Relaxed structures from a DFT study of interstitial Pt in Ta2O5 (C2/c)

They can include metastable forms and reference structures, such as a clean host or a free molecule. Learned potentials proposed many of the starting structures, and made any amorphous part.

A periodic cell (O50PtTa20, charge +4), relaxed in r2SCAN:
71
Lattice="6.4114 -7.3006 0.0282 -7.7548 -2.4335 5.341 -5.068 -7.3006 -5.3974" pbc="T T T"
Ta -0.792 -13.443 -4.086
O -5.393 -6.799 -4.054
Ta -3.602 -10.892 -4.005
Ta -3.583 -6.297 -3.88
O -1.78 -14.957 -3.381
O -1.762 -10.076 -3.383
O 2.061 -11.832 -2.907
O -4.269 -9.421 -2.895
O -7.163 -10.035 -2.584
O -0.782 -7.543 -2.575
O -0.765 -12.429 -2.546
O -3.266 -11.811 -2.078
O 3.12 -9.35 -1.988
O -3.296 -6.928 -2.019
Ta -4.095 -13.398 -1.452
Ta -7.802 -8.563 -1.49
Ta -1.411 -10.918 -1.434
O -6.063 -7.801 -1.371
Ta -1.399 -6.03 -1.446
O -6.049 -12.751 -1.261
O 0.362 -10.228 -1.307
Ta -4.301 -8.541 -1.264
O 0.353 -5.31 -1.312
Ta 2.143 -10.883 -1.192
Ta 2.099 -6.053 -1.16
O -8.845 -11.816 -0.758
O -2.487 -14.274 -0.741
O -2.446 -9.373 -0.714
O 3.997 -6.908 -0.673
O -2.445 -4.503 -0.717
O -4.957 -5.172 -0.257
O -4.992 -14.913 -0.161
O -4.968 -10.037 -0.192
O 1.479 -7.591 -0.165
O 1.467 -2.714 -0.214
O -1.605 -11.914 0.121
O -7.841 -9.475 0.114
O -1.415 -7.001 0.129
O -7.763 -14.227 0.175
O -1.411 -2.148 0.154
Pt -5.983 -13.402 0.645
O -10.365 -10.129 0.606
O -3.935 -2.806 0.639
O -4.123 -12.561 0.703
O -3.94 -7.655 0.655
O 2.529 -5.179 0.674
Ta -8.544 -10.948 1.209
Ta -2.053 -8.486 1.202
Ta -8.519 -6.122 1.249
Ta -2.026 -3.673 1.214
O -0.318 -9.281 1.302
O -6.765 -6.825 1.283
Ta -4.998 -6.121 1.312
O -6.728 -11.692 1.394
Ta 1.445 -8.598 1.408
O -0.287 -4.394 1.369
Ta -4.895 -10.73 1.516
O -3.114 -10.058 1.985
O -9.58 -7.654 1.951
O -3.098 -5.222 1.961
O 0.75 -7.022 2.422
O -5.618 -4.607 2.426
O -5.703 -9.347 2.496
O -2.079 -7.577 2.812
O -8.545 -5.127 2.786
O -4.606 -6.945 3.348
O -4.621 -2.082 3.312
Ta -2.903 -6.07 3.769
Ta -2.736 -10.908 3.956
O -0.973 -10.221 4.004
Ta -5.625 -3.661 3.994

A periodic cell (O50PtTa20, charge +2), relaxed in r2SCAN:
71
Lattice="6.4114 -7.3006 0.0282 -7.7548 -2.4335 5.341 -5.068 -7.3006 -5.3974" pbc="T T T"
Ta -0.832 -13.462 -4.117
O -5.419 -6.79 -4.053
Ta -3.608 -10.96 -4.004
Ta -3.628 -6.223 -3.853
O -1.816 -14.981 -3.367
O -1.788 -10.084 -3.415
O 2.012 -11.801 -2.86
O -4.28 -9.466 -2.863
O -0.765 -12.408 -2.607
O -7.186 -10.039 -2.559
O -0.865 -7.538 -2.558
O -3.245 -11.81 -2.042
O 3.172 -9.428 -2.004
O -3.341 -6.92 -2.008
Ta -7.836 -8.55 -1.47
Ta -1.391 -10.945 -1.413
O -6.075 -7.824 -1.378
Ta -1.425 -6.024 -1.415
Ta -4.145 -13.336 -1.302
O 0.365 -10.175 -1.329
Ta -4.315 -8.568 -1.258
Ta 2.106 -6.101 -1.257
O 0.339 -5.352 -1.349
O -6.098 -12.66 -1.229
Ta 2.11 -10.879 -1.136
O -2.48 -14.286 -0.721
O -8.891 -11.823 -0.737
O -2.455 -9.416 -0.694
O 3.909 -7.026 -0.673
O -2.452 -4.501 -0.686
O -4.989 -10.065 -0.178
O -4.936 -5.174 -0.239
O 1.44 -2.716 -0.18
O -5.041 -14.789 -0.061
O 1.403 -7.583 -0.138
O -8.029 -14.474 -0.032
O -1.268 -11.951 0.096
O -7.883 -9.468 0.122
O -1.447 -7.031 0.127
O -1.425 -2.173 0.168
O -3.647 -12.385 0.601
O -10.424 -10.074 0.614
Pt -6.103 -13.26 0.748
O -3.954 -7.68 0.654
O 2.414 -5.25 0.699
O -3.963 -2.774 0.669
Ta -8.629 -10.927 1.222
Ta -2.099 -8.529 1.234
O -6.722 -6.875 1.262
Ta -8.489 -6.101 1.253
Ta -4.99 -6.14 1.347
Ta -2.068 -3.687 1.255
Ta -4.874 -10.957 1.44
O -0.343 -9.265 1.351
Ta 1.41 -8.531 1.442
O -0.322 -4.403 1.392
O -6.809 -11.564 1.484
O -3.118 -10.076 2.01
O -9.591 -7.612 1.976
O -3.134 -5.221 1.968
O -5.653 -4.612 2.443
O -5.636 -9.475 2.51
O 0.755 -7.021 2.567
O -2.081 -7.537 2.79
O -8.456 -5.148 2.819
O -4.654 -6.964 3.3
O -4.642 -2.101 3.345
Ta -2.885 -6.085 3.848
Ta -2.756 -10.951 3.956
O -1.002 -10.211 4.026
Ta -5.657 -3.662 4.008

A periodic cell (O50PtTa20), relaxed in r2SCAN:
71
Lattice="6.4114 -7.3006 0.0282 -7.7548 -2.4335 5.341 -5.068 -7.3006 -5.3974" pbc="T T T"
Ta -0.778 -13.505 -4.094
Ta -3.62 -10.966 -3.983
O -5.386 -6.832 -4.016
Ta -3.6 -6.147 -3.961
O -1.766 -15.014 -3.392
O -1.88 -10.061 -3.343
O 2.114 -11.902 -2.812
O -4.349 -9.495 -2.846
O -0.787 -12.453 -2.571
O -7.173 -10.04 -2.581
O -0.892 -7.578 -2.561
O -3.269 -11.844 -2.024
O 3.176 -9.418 -1.971
O -3.327 -6.953 -2.013
O -5.995 -12.659 -1.66
Ta -7.851 -8.544 -1.465
Ta -1.403 -6.095 -1.462
Ta -1.444 -10.945 -1.432
O -6.087 -7.82 -1.368
O 0.358 -5.378 -1.368
Ta -4.276 -13.375 -1.31
O 0.35 -10.277 -1.302
Ta -4.302 -8.513 -1.294
Ta 2.144 -10.955 -1.202
Ta 2.161 -6.038 -1.246
O -8.957 -11.785 -0.815
O -2.44 -14.303 -0.704
O -2.468 -9.407 -0.698
O -2.442 -4.535 -0.698
O 3.953 -7.002 -0.647
O -4.98 -10.041 -0.175
O 1.455 -7.572 -0.159
O -4.941 -5.173 -0.16
O 1.429 -2.7 -0.152
O -4.98 -14.851 -0.139
O -7.783 -14.552 -0.026
O -1.419 -11.929 0.122
O -7.835 -9.526 0.095
O -1.433 -7.032 0.134
O -1.41 -2.172 0.162
O -3.89 -12.52 0.633
O -10.379 -10.093 0.613
O -3.952 -7.673 0.666
O 2.508 -5.204 0.704
O -3.932 -2.797 0.663
Pt -6.957 -13.015 0.968
Ta -8.559 -11.003 1.171
Ta -2.1 -8.506 1.244
Ta -8.512 -6.119 1.215
Ta -2.077 -3.697 1.24
O -0.336 -9.263 1.321
O -6.74 -6.849 1.301
O -0.316 -4.406 1.283
Ta -4.84 -10.926 1.421
Ta 1.427 -8.558 1.397
Ta -4.976 -6.139 1.414
O -6.688 -11.261 1.818
O -3.078 -10.103 1.987
O -9.551 -7.65 1.956
O -3.137 -5.211 1.984
O -5.456 -9.328 2.507
O 0.833 -7.076 2.534
O -5.692 -4.606 2.467
O -2.12 -7.553 2.798
O -8.498 -5.155 2.786
O -4.632 -2.109 3.33
O -4.6 -6.894 3.377
Ta -2.757 -5.979 3.9
Ta -2.775 -10.966 3.954
O -1.031 -10.197 4.021
Ta -5.676 -3.635 4.025

A periodic cell (O50PtTa20, charge +1, atomic moments summing to 0.9 μB), relaxed in r2SCAN:
71
Lattice="6.4114 -7.3006 0.0282 -7.7548 -2.4335 5.341 -5.068 -7.3006 -5.3974" pbc="T T T"
Ta -0.784 -13.522 -4.101
Ta -3.62 -10.975 -3.979
O -5.388 -6.84 -4.014
Ta -3.603 -6.156 -3.952
O -1.793 -15.003 -3.375
O -1.824 -10.082 -3.371
O -4.302 -9.483 -2.855
O 2.099 -11.878 -2.833
O -0.753 -12.417 -2.614
O -7.185 -10.041 -2.572
O -0.861 -7.573 -2.562
O -3.265 -11.849 -2.018
O 3.183 -9.406 -1.973
O -3.312 -6.937 -2.013
Ta -7.85 -8.546 -1.462
Ta -1.415 -6.063 -1.462
Ta -1.44 -10.944 -1.432
O -6.087 -7.817 -1.384
O 0.349 -5.359 -1.36
Ta -4.246 -13.398 -1.29
O -6.068 -12.674 -1.327
O 0.35 -10.255 -1.332
Ta -4.301 -8.501 -1.299
Ta 2.141 -10.929 -1.219
Ta 2.127 -6.069 -1.229
O -8.947 -11.797 -0.8
O -2.453 -14.287 -0.707
O -2.452 -9.396 -0.708
O -2.445 -4.522 -0.696
O 3.928 -7.03 -0.644
O -4.953 -10.024 -0.184
O -4.953 -5.159 -0.186
O 1.427 -2.713 -0.15
O -4.951 -14.88 -0.139
O -7.799 -14.62 -0.092
O 1.425 -7.579 -0.144
O -1.418 -11.928 0.119
O -7.838 -9.514 0.101
O -1.417 -7.02 0.121
O -1.393 -2.175 0.179
O -10.367 -10.102 0.63
O -3.895 -12.505 0.658
O -3.95 -7.659 0.654
O 2.504 -5.212 0.699
O -3.94 -2.788 0.663
Pt -6.923 -13.092 0.866
Ta -8.557 -10.979 1.193
Ta -2.081 -8.493 1.211
Ta -8.516 -6.11 1.229
Ta -2.077 -3.683 1.241
O -0.336 -9.275 1.325
O -6.751 -6.854 1.278
Ta -4.792 -10.881 1.427
Ta 1.421 -8.565 1.417
Ta -4.999 -6.131 1.373
O -0.325 -4.418 1.366
O -6.652 -11.313 1.705
O -3.063 -10.07 2.008
O -9.552 -7.644 1.959
O -3.137 -5.216 1.975
O -5.494 -9.344 2.51
O 0.78 -7.047 2.538
O -5.678 -4.612 2.47
O -2.083 -7.514 2.756
O -8.49 -5.147 2.797
O -4.64 -2.101 3.339
O -4.63 -6.921 3.357
Ta -2.861 -6.033 3.835
Ta -2.761 -10.963 3.968
O -1.02 -10.195 4.036
Ta -5.672 -3.645 4.034

A periodic cell (O50PtTa20, charge +3, atomic moments summing to 0.9 μB), relaxed in r2SCAN:
71
Lattice="6.4114 -7.3006 0.0282 -7.7548 -2.4335 5.341 -5.068 -7.3006 -5.3974" pbc="T T T"
Ta -0.807 -13.447 -4.108
O -5.401 -6.792 -4.06
Ta -3.598 -10.923 -4.012
Ta -3.597 -6.259 -3.883
O -1.794 -14.968 -3.383
O -1.767 -10.077 -3.405
O 2.059 -11.83 -2.878
O -4.27 -9.443 -2.885
O -0.759 -12.416 -2.581
O -7.166 -10.035 -2.576
O -0.804 -7.537 -2.57
O -3.249 -11.808 -2.062
O 3.15 -9.385 -2.001
O -3.303 -6.927 -2.023
Ta -7.813 -8.552 -1.487
Ta -4.112 -13.371 -1.393
Ta -1.398 -10.923 -1.432
O -6.062 -7.807 -1.386
Ta -1.406 -6.024 -1.438
O -6.057 -12.707 -1.254
O 0.371 -10.202 -1.327
Ta -4.299 -8.543 -1.274
O 0.352 -5.324 -1.338
Ta 2.135 -10.88 -1.167
Ta 2.108 -6.065 -1.214
O -8.855 -11.81 -0.757
O -2.473 -14.273 -0.739
O -2.446 -9.389 -0.714
O 3.963 -6.955 -0.681
O -2.443 -4.501 -0.709
O -4.976 -10.038 -0.191
O 1.453 -7.588 -0.165
O -4.947 -5.168 -0.249
O 1.465 -2.714 -0.204
O -4.998 -14.875 -0.135
O -7.923 -14.339 0.066
O -1.442 -11.922 0.109
O -7.854 -9.466 0.112
O -1.423 -7.01 0.123
O -1.414 -2.158 0.156
O -10.384 -10.108 0.609
O -3.939 -7.662 0.646
O -3.941 -2.791 0.65
Pt -6.025 -13.359 0.694
O -3.881 -12.471 0.65
O 2.465 -5.219 0.683
Ta -8.572 -10.932 1.213
Ta -2.069 -8.498 1.212
Ta -8.502 -6.106 1.247
Ta -2.043 -3.681 1.232
O -0.325 -9.268 1.316
O -6.739 -6.843 1.269
Ta -4.987 -6.127 1.328
O -6.757 -11.637 1.431
Ta 1.436 -8.562 1.41
O -0.298 -4.395 1.373
Ta -4.874 -10.823 1.471
O -3.112 -10.056 1.99
O -9.576 -7.633 1.954
O -3.112 -5.218 1.956
O -5.631 -4.606 2.432
O -5.663 -9.407 2.499
O 0.759 -7.019 2.476
O -2.073 -7.553 2.798
O -8.497 -5.13 2.795
O -4.62 -6.95 3.32
O -4.624 -2.087 3.323
Ta -2.88 -6.069 3.81
Ta -2.743 -10.925 3.955
O -0.982 -10.215 4.01
Ta -5.633 -3.655 3.995

A periodic cell (O50PtTa20, charge +5, atomic moments summing to 0.9 μB), relaxed in r2SCAN:
71
Lattice="6.4114 -7.3006 0.0282 -7.7548 -2.4335 5.341 -5.068 -7.3006 -5.3974" pbc="T T T"
Ta -0.816 -13.471 -4.064
O -5.386 -6.778 -4.089
Ta -3.596 -10.874 -4.005
Ta -3.568 -6.345 -3.824
O -1.785 -14.969 -3.365
O -1.75 -10.076 -3.376
O 2.049 -11.842 -2.915
O -4.257 -9.398 -2.906
O -7.166 -10.04 -2.581
O -0.781 -7.54 -2.564
O -0.762 -12.428 -2.547
O -3.263 -11.798 -2.09
O 3.123 -9.339 -1.988
O -3.299 -6.932 -1.99
Ta -4.095 -13.374 -1.477
Ta -7.809 -8.576 -1.481
Ta -1.405 -10.907 -1.428
O -6.069 -7.803 -1.373
Ta -1.383 -6.017 -1.433
O -6.057 -12.774 -1.263
O 0.366 -10.224 -1.304
O 0.361 -5.296 -1.301
Ta 2.147 -10.88 -1.195
Ta -4.317 -8.565 -1.246
Ta 2.103 -6.051 -1.151
O -2.527 -14.286 -0.731
O -8.824 -11.842 -0.741
O -2.443 -9.369 -0.701
O 4.01 -6.889 -0.669
O -2.438 -4.491 -0.721
O -4.964 -5.172 -0.272
O -4.973 -10.057 -0.196
O 1.49 -7.582 -0.154
O 1.472 -2.718 -0.226
O -5.009 -14.903 -0.133
O -1.633 -11.923 0.114
O -7.828 -9.489 0.123
O -1.408 -6.983 0.147
O -7.732 -14.216 0.196
O -1.393 -2.119 0.158
Pt -6.01 -13.439 0.63
O -10.349 -10.139 0.606
O -3.93 -2.804 0.63
O -4.175 -12.576 0.706
O -3.946 -7.657 0.659
O 2.557 -5.165 0.673
Ta -8.526 -10.948 1.223
Ta -2.048 -8.469 1.198
Ta -8.542 -6.12 1.247
Ta -2.005 -3.635 1.191
O -0.325 -9.288 1.295
O -6.795 -6.836 1.264
Ta -5.038 -6.13 1.286
O -6.703 -11.731 1.394
Ta 1.435 -8.612 1.409
O -0.278 -4.382 1.372
Ta -4.887 -10.707 1.538
O -3.083 -5.217 1.927
O -3.112 -10.053 1.985
O -9.596 -7.663 1.958
O 0.745 -7.026 2.418
O -5.6 -4.618 2.421
O -5.726 -9.341 2.496
O -2.071 -7.598 2.844
O -8.554 -5.123 2.784
O -4.604 -6.945 3.33
O -4.619 -2.089 3.312
Ta -2.918 -6.031 3.662
Ta -2.722 -10.892 3.945
O -0.959 -10.216 3.994
Ta -5.621 -3.67 3.993

A periodic cell (O50PtTa20, charge +6, atomic moments summing to 1.8 μB), relaxed in r2SCAN:
71
Lattice="6.4114 -7.3006 0.0282 -7.7548 -2.4335 5.341 -5.068 -7.3006 -5.3974" pbc="T T T"
Ta -0.852 -13.478 -4.067
O -5.414 -6.776 -4.091
Ta -3.61 -10.859 -4.008
Ta -3.588 -6.403 -3.838
O -1.814 -14.96 -3.351
O -1.767 -10.07 -3.371
O 2.032 -11.83 -2.94
O -4.273 -9.382 -2.916
O -0.768 -12.42 -2.554
O -7.179 -10.034 -2.576
O -0.824 -7.502 -2.593
O -3.277 -11.798 -2.089
O 3.1 -9.352 -2
O -3.332 -6.926 -1.989
Ta -4.116 -13.371 -1.48
Ta -7.827 -8.575 -1.479
Ta -1.431 -10.903 -1.434
O -6.091 -7.799 -1.365
Ta -1.419 -6.018 -1.416
O 0.353 -10.223 -1.318
O 0.327 -5.292 -1.298
O -6.075 -12.778 -1.223
Ta -4.344 -8.569 -1.244
Ta 2.128 -10.842 -1.116
Ta 2.068 -6.042 -1.143
O -2.559 -14.284 -0.721
O -8.839 -11.841 -0.743
O -2.46 -9.367 -0.702
O 3.988 -6.888 -0.667
O -2.468 -4.486 -0.71
O -4.996 -5.172 -0.284
O -4.993 -10.065 -0.201
O 1.454 -2.726 -0.238
O -5.029 -14.906 -0.116
O 1.47 -7.579 -0.149
O -1.66 -11.92 0.115
O -7.848 -9.488 0.125
O -7.738 -14.19 0.213
O -1.429 -6.984 0.156
O -1.411 -2.124 0.155
O -10.368 -10.16 0.586
O -3.953 -2.792 0.648
Pt -6.023 -13.444 0.656
O -4.226 -12.574 0.714
O -3.966 -7.66 0.659
O 2.544 -5.157 0.671
Ta -8.537 -10.951 1.212
Ta -2.073 -8.473 1.204
Ta -8.547 -6.108 1.24
Ta -2.001 -3.635 1.204
O -0.349 -9.295 1.293
O -6.819 -6.853 1.268
Ta -5.063 -6.138 1.277
O -6.722 -11.733 1.406
Ta 1.395 -8.594 1.427
O -0.285 -4.388 1.389
Ta -4.916 -10.683 1.545
O -3.097 -5.215 1.923
O -3.137 -10.05 1.992
O -9.681 -7.629 1.965
O 0.703 -7.014 2.414
O -5.618 -4.622 2.401
O -5.759 -9.328 2.499
O -8.577 -5.115 2.777
O -2.085 -7.598 2.851
O -4.626 -6.942 3.328
O -4.642 -2.086 3.31
Ta -2.944 -6.034 3.648
Ta -2.731 -10.884 3.948
O -0.972 -10.216 3.995
Ta -5.636 -3.682 3.977

A periodic cell (O50PtTa20, charge +1, atomic moments summing to 0.9 μB), relaxed in r2SCAN:
71
Lattice="6.4114 -7.3006 0.0282 -7.7548 -2.4335 5.341 -5.068 -7.3006 -5.3974" pbc="T T T"
Ta -0.784 -13.447 -4.138
O -5.426 -6.846 -4.077
Ta -3.498 -10.911 -3.965
Ta -3.658 -6.137 -3.989
O -1.772 -15.001 -3.405
O -1.746 -10.079 -3.368
O 2.081 -11.93 -2.849
O -4.278 -9.479 -2.833
O -0.778 -12.459 -2.564
O -7.164 -10.06 -2.564
O -0.768 -7.571 -2.567
O -3.276 -11.84 -2.015
O 3.104 -9.416 -2.003
O -3.296 -6.972 -2.032
Ta -7.861 -8.521 -1.487
Ta -1.462 -6.058 -1.517
Ta -1.412 -10.982 -1.433
O -6.093 -7.799 -1.396
O 0.313 -5.371 -1.354
Ta 2.099 -10.98 -1.282
O 0.335 -10.236 -1.331
Ta -4.33 -8.498 -1.282
Ta -4.269 -13.365 -1.213
O -6.099 -12.651 -1.242
Ta 2.084 -6.09 -1.25
O -2.453 -14.274 -0.684
O -8.889 -11.816 -0.721
O -2.443 -9.402 -0.694
O 3.924 -6.97 -0.675
O -2.493 -4.553 -0.705
O -4.993 -14.888 -0.174
O -4.959 -10.007 -0.151
O -5.023 -5.178 -0.199
O 1.419 -7.586 -0.121
O 1.507 -2.684 -0.143
O -7.901 -14.363 0.078
O -7.838 -9.462 0.101
O -1.43 -7.063 0.073
O -1.445 -11.912 0.154
O -1.501 -2.156 0.16
O -10.369 -10.084 0.63
O -3.962 -12.53 0.667
O -3.952 -7.653 0.659
O 2.437 -5.241 0.699
O -3.979 -2.835 0.65
O -0.257 -4.163 1.126
Ta -8.53 -10.939 1.191
Ta -2.164 -8.662 1.187
Ta -8.522 -6.116 1.237
O -6.774 -11.705 1.293
O -0.361 -9.257 1.339
O -6.79 -6.875 1.328
Ta -2.185 -3.694 1.251
Ta -5.023 -10.994 1.408
Ta 1.447 -8.607 1.414
Ta -5.021 -6.114 1.386
O -9.573 -7.657 1.945
Pt -0.856 -5.913 1.872
O -3.147 -10.092 1.999
O -3.407 -5.138 2.054
O -5.663 -9.499 2.524
O -5.815 -4.642 2.518
O -2.065 -7.498 2.724
O 0.887 -7.187 2.656
O -8.56 -5.156 2.808
O -4.595 -2.16 3.329
O -4.637 -6.995 3.36
Ta -2.881 -6.045 3.947
Ta -2.819 -10.972 3.962
O -1.055 -10.215 4.037
Ta -5.704 -3.631 4.038

A periodic cell (O50PtTa20, charge +1, atomic moments summing to 0.9 μB), relaxed in r2SCAN:
71
Lattice="6.4114 -7.3006 0.0282 -7.7548 -2.4335 5.341 -5.068 -7.3006 -5.3974" pbc="T T T"
Ta -0.791 -13.413 -4.084
Ta -3.695 -11.011 -4.03
O -5.43 -6.796 -4.029
Ta -3.653 -6.069 -3.967
O -1.843 -14.925 -3.368
O -1.839 -10.062 -3.392
O 2.076 -11.867 -2.835
O -4.392 -9.443 -2.843
O -7.323 -9.949 -2.623
O -0.829 -7.561 -2.558
O -0.799 -12.413 -2.539
O -3.269 -11.816 -2.048
Pt -5.588 -10.964 -1.956
O 3.117 -9.373 -1.962
O -3.316 -6.927 -2.019
O 0.323 -5.361 -1.471
Ta -1.465 -10.893 -1.44
Ta -7.924 -8.446 -1.431
O -6.113 -7.782 -1.362
Ta -1.443 -6.054 -1.442
Ta -4.322 -13.4 -1.271
Ta 2.065 -10.916 -1.256
O 0.304 -10.177 -1.347
O -6.207 -12.752 -1.238
Ta -4.314 -8.386 -1.214
Ta 2.059 -6.088 -1.229
O -2.516 -14.217 -0.692
O -8.897 -11.796 -0.733
O -2.502 -9.357 -0.706
O -2.522 -4.518 -0.714
O 3.921 -6.94 -0.649
O -5.025 -14.882 -0.187
O -5.038 -5.113 -0.193
O 1.387 -7.565 -0.126
O 1.443 -2.654 -0.14
O -4.927 -9.879 0.005
O -7.937 -14.336 0.127
O -1.498 -11.859 0.135
O -7.89 -9.449 0.101
O -1.463 -7.031 0.118
O -1.473 -2.129 0.174
O -10.392 -10.052 0.641
O -3.992 -12.496 0.668
O -3.975 -7.577 0.661
O 2.417 -5.208 0.691
O -3.979 -2.777 0.662
O -0.319 -4.464 0.85
Ta -8.568 -10.977 1.224
Ta -8.562 -6.051 1.249
Ta -2.095 -3.729 1.167
O -6.773 -11.649 1.307
Ta -2.132 -8.53 1.258
O -6.792 -6.773 1.279
O -0.363 -9.232 1.362
Ta 1.421 -8.552 1.436
Ta -5.036 -6.04 1.394
Ta -4.993 -10.985 1.5
O -3.136 -10.057 2.029
O -9.585 -7.615 1.952
O -3.156 -5.198 1.974
O 0.722 -6.997 2.537
O -5.668 -4.556 2.519
O -5.678 -9.478 2.554
O -2.156 -7.551 2.817
O -8.543 -5.107 2.821
O -4.703 -6.944 3.34
O -4.673 -2.034 3.366
Ta -2.962 -6.129 3.939
Ta -2.796 -10.897 3.97
O -1.033 -10.179 4.055
Ta -5.677 -3.59 4.102

A periodic cell (O120PtTa48, charge +4), relaxed in r2SCAN:
169
Lattice="-12.8228 0 -0.0563 -3.7247 7.3006 -10.7666 -3.7247 -7.3006 -10.7666" pbc="T T T"
O -17.833 -0.379 -20.907
O -7.782 0.503 -20.177
Ta -18.792 0.998 -20.041
O -10.571 -0.36 -19.522
O -13.077 0.27 -19.029
O -16.019 -0.254 -18.759
O -12.082 -2.087 -18.165
O -18.525 0.377 -18.189
Ta -10.231 -1.229 -17.559
Ta -16.597 1.269 -17.623
O -8.466 -0.496 -17.482
Ta -13.059 1.234 -17.461
O -14.845 1.964 -17.547
Ta -6.712 -1.24 -17.371
O -17.683 -2.08 -16.869
O -11.258 0.334 -16.855
O -17.659 2.787 -16.9
O -13.788 -0.264 -16.365
O -7.399 -2.733 -16.305
O -7.336 2.155 -16.323
O -16.63 0.289 -16.054
O -10.239 -2.169 -15.979
O -10.231 2.696 -16.026
O -12.769 -2.773 -15.483
O -6.342 -0.352 -15.462
O -12.736 2.069 -15.504
Ta -17.304 -1.182 -14.957
Ta -10.96 -3.658 -14.884
Ta -10.901 1.194 -14.908
O -15.528 2.901 -14.853
Ta -17.289 3.611 -14.912
O -9.178 -4.398 -14.793
O -15.553 -1.939 -14.81
Ta -13.788 -1.191 -14.789
O -9.126 0.487 -14.81
Ta -13.748 3.613 -14.789
Ta -7.442 -3.675 -14.725
Ta -7.359 1.207 -14.725
O -11.932 -0.357 -14.152
O -11.918 4.51 -14.189
O -5.507 -2.776 -14.122
O -5.508 2.083 -14.146
O -14.478 -4.597 -13.734
O -14.443 5.126 -13.693
O -8.031 -2.166 -13.616
O -14.432 0.287 -13.65
O -8.011 2.714 -13.625
O -17.329 -0.269 -13.361
O -17.317 4.593 -13.359
O -17.312 -5.14 -13.347
O -10.951 -2.711 -13.302
O -10.908 2.158 -13.338
O -13.448 -2.083 -12.841
O -7.017 0.347 -12.778
O -13.415 2.793 -12.819
O -7.001 5.226 -12.774
O -7.015 -4.515 -12.746
Ta -11.565 -6.15 -12.261
Ta -5.305 -3.628 -12.341
Ta -11.56 3.687 -12.256
Ta -14.26 -3.68 -12.214
Ta -11.582 -1.163 -12.222
Ta -5.162 1.245 -12.19
O -16.215 1.95 -12.165
Ta -5.155 6.101 -12.186
O -9.816 -5.374 -12.11
O -9.817 -0.498 -12.096
Ta -14.43 1.271 -12.087
O -9.791 4.384 -12.143
Ta -14.442 6.055 -12.12
Ta -8.063 -6.121 -11.988
O -16.21 -3.011 -12.019
Ta -8.027 -1.184 -12.047
Ta -8.013 3.669 -12.046
O -12.643 -4.54 -11.511
O -6.188 -2.084 -11.468
O -12.603 0.365 -11.487
O -6.182 2.781 -11.454
O -12.594 5.218 -11.494
O -15.108 -0.245 -10.952
O -15.106 4.588 -10.968
O -15.153 -5.166 -10.917
O -8.691 -2.706 -10.94
O -8.694 2.166 -10.932
O -8.688 7.005 -10.909
O -11.606 -7.046 -10.655
O -11.763 -2.181 -10.661
O -11.565 2.738 -10.655
O -5.154 0.268 -10.617
O -5.177 5.15 -10.611
O -5.095 -4.497 -10.544
O -7.63 -5.204 -10.1
Pt -16.147 -3.654 -10.107
O -14.291 -2.813 -10.065
O -7.688 -0.348 -10.088
O -14.092 2.1 -10.12
O -7.679 4.515 -10.087
Ta -12.218 1.274 -9.562
Ta -5.879 -6.157 -9.485
Ta -12.232 -3.69 -9.506
Ta -5.926 -1.162 -9.5
Ta -5.835 3.634 -9.503
Ta -12.225 6.028 -9.538
O -10.479 -4.369 -9.442
Ta -8.683 -3.648 -9.362
O -10.478 0.497 -9.447
O -4.062 2.935 -9.408
Ta -15.112 3.641 -9.386
O -10.467 5.324 -9.428
O -4.078 -1.929 -9.345
Ta -15.068 -0.979 -9.281
Ta -8.716 1.244 -9.341
Ta -8.699 6.02 -9.321
O -13.307 -5.222 -8.806
O -6.855 -2.772 -8.781
O -13.278 -0.319 -8.795
O -6.865 2.091 -8.764
O -13.27 4.524 -8.797
O -3.014 -4.528 -8.271
O -9.37 -2.16 -8.276
O -3.049 0.38 -8.203
O -9.385 2.724 -8.243
O -2.944 5.168 -8.214
O -12.285 -2.7 -7.97
O -12.261 2.176 -7.959
O -5.83 -5.139 -7.949
O -5.842 -0.248 -7.924
O -5.848 4.591 -7.922
O -8.334 -4.517 -7.425
O -14.786 -2.048 -7.417
O -8.354 0.349 -7.408
O -14.778 2.799 -7.415
Ta -6.503 -3.646 -6.829
Ta -12.927 -1.194 -6.811
O -11.146 -0.502 -6.76
Ta -6.545 1.261 -6.807
Ta -12.935 3.67 -6.837
O -4.719 -2.925 -6.732
Ta -9.374 -1.209 -6.695
O -4.761 1.977 -6.685
Ta -9.397 3.672 -6.653
O -11.162 4.388 -6.741
Ta -2.995 1.314 -6.554
Ta -2.951 -3.577 -6.541
O -7.516 -2.091 -6.1
O -13.948 0.356 -6.103
O -7.55 2.792 -6.07
O -10.023 -2.726 -5.593
O -10.042 2.136 -5.576
O -3.626 -0.253 -5.517
O -12.921 -2.169 -5.263
O -12.943 2.707 -5.264
O -6.528 0.271 -5.249
O -2.613 -2.773 -4.704
O -9.02 -0.382 -4.745
O -2.635 2.105 -4.663
Ta -7.151 -1.272 -4.183
Ta -13.569 1.187 -4.166
O -5.385 -1.951 -4.055
O -11.816 0.463 -4.082
Ta -10.021 1.128 -4.036
Ta -3.622 -1.201 -3.933
O -1.788 -0.338 -3.367
O -8.237 2.073 -3.398
O -4.306 0.286 -2.834
O -7.182 -0.302 -2.584
O -9.716 0.341 -2.054
O -12.479 -0.5 -1.398
O -2.433 0.387 -0.678
